Relaxed crystal structures

TlCuSe (P4/nmm), relaxed in PBE:
{"group": "P4/nmm", "origin": 2, "cell": {"a": 4.135, "c": 8.491}, "sites": [["Cu", "2a", 0.75, 0.25, 0], ["Se", "2c", 0.25, 0.25, 0.1741], ["Tl", "2c", 0.25, 0.25, 0.6705]]}

Tl7Se (P4/mmm), relaxed in r2SCAN:
{"group": "P4/mmm", "cell": {"a": 3.916, "c": 15.509}, "sites": [["Se", "1a", 0, 0, 0], ["Tl", "2h", 0.5, 0.5, 0.1068], ["Tl", "2g", 0, 0, 0.2538], ["Tl", "2h", 0.5, 0.5, 0.3795], ["Tl", "1b", 0, 0, 0.5]]}

CuTl2 (I4/mcm), relaxed in r2SCAN:
{"group": "I4/mcm", "cell": {"a": 6.886, "c": 5.583}, "sites": [["Cu", "4a", 0, 0, 0.25], ["Tl", "8h", 0.1642, 0.6642, 0]]}

CuTl2Se (P4/nmm), relaxed in r2SCAN:
{"group": "P4/nmm", "origin": 2, "cell": {"a": 3.874, "c": 13.343}, "sites": [["Cu", "2a", 0.75, 0.25, 0], ["Se", "2c", 0.25, 0.25, 0.1177], ["Tl", "2c", 0.25, 0.25, 0.7585], ["Tl", "2c", 0.25, 0.25, 0.4282]]}

Tl3Cu2Se3 (P4mm), relaxed in r2SCAN:
{"group": "P4mm", "cell": {"a": 3.844, "c": 13.325}, "sites": [["Cu", "2c", 0.5, 0, 0], ["Se", "1a", 0, 0, 0.1104], ["Tl", "1b", 0.5, 0.5, 0.2878], ["Se", "1a", 0, 0, 0.4346], ["Tl", "1b", 0.5, 0.5, 0.5474], ["Tl", "1a", 0, 0, 0.7488], ["Se", "1b", 0.5, 0.5, 0.8801]]}

Tl3Cu2Se3 (P3m1), relaxed in r2SCAN:
{"group": "P3m1", "cell": {"a": 4.104, "c": 13.987}, "sites": [["Se", "1a", 0, 0, 0], ["Cu", "1b", "1/3", "2/3", 0.052], ["Cu", "1a", 0, 0, 0.182], ["Se", "1b", "1/3", "2/3", 0.2252], ["Tl", "1c", "2/3", "1/3", 0.3998], ["Se", "1a", 0, 0, 0.5474], ["Tl", "1b", "1/3", "2/3", 0.6646], ["Tl", "1c", "2/3", "1/3", 0.8565]]}

Tl5Se3 (R-3m), relaxed in r2SCAN:
{"group": "R-3m", "cell": {"a": 4.327, "c": 45.869}, "sites": [["Tl", "3a", 0, 0, 0], ["Tl", "6c", 0, 0, 0.1293], ["Tl", "6c", 0, 0, 0.257], ["Se", "6c", 0, 0, 0.3767], ["Se", "3b", 0, 0, 0.5]]}

Tl5Se3 (R-3m), relaxed in PBEsol:
{"group": "R-3m", "cell": {"a": 4.267, "c": 44.501}, "sites": [["Tl", "3a", 0, 0, 0], ["Tl", "6c", 0, 0, 0.1287], ["Tl", "6c", 0, 0, 0.2562], ["Se", "6c", 0, 0, 0.3766], ["Se", "3b", 0, 0, 0.5]]}

Tl5Se2 (R-3m), relaxed in PBEsol:
{"group": "R-3m", "cell": {"a": 4.113, "c": 42.911}, "sites": [["Tl", "3a", 0, 0, 0], ["Tl", "6c", 0, 0, 0.1374], ["Tl", "6c", 0, 0, 0.2788], ["Se", "6c", 0, 0, 0.4292]]}

Tl4CuSe3 (R3m), relaxed in PBEsol:
{"group": "R3m", "cell": {"a": 4.167, "c": 43.245}, "sites": [["Se", "3a", 0, 0, 0], ["Cu", "3a", 0, 0, 0.6779], ["Se", "3a", 0, 0, 0.7328], ["Tl", "3a", 0, 0, 0.432], ["Tl", "3a", 0, 0, 0.1518], ["Se", "3a", 0, 0, 0.8608], ["Tl", "3a", 0, 0, 0.5659], ["Tl", "3a", 0, 0, 0.29]]}

Tl2Cu2Se3 (I4/mmm), relaxed in r2SCAN:
{"group": "I4/mmm", "cell": {"a": 3.796, "c": 22.87}, "sites": [["Se", "2a", 0, 0, 0], ["Tl", "4e", 0, 0, 0.422], ["Se", "4e", 0, 0, 0.1839], ["Cu", "4d", 0, 0.5, 0.25]]}
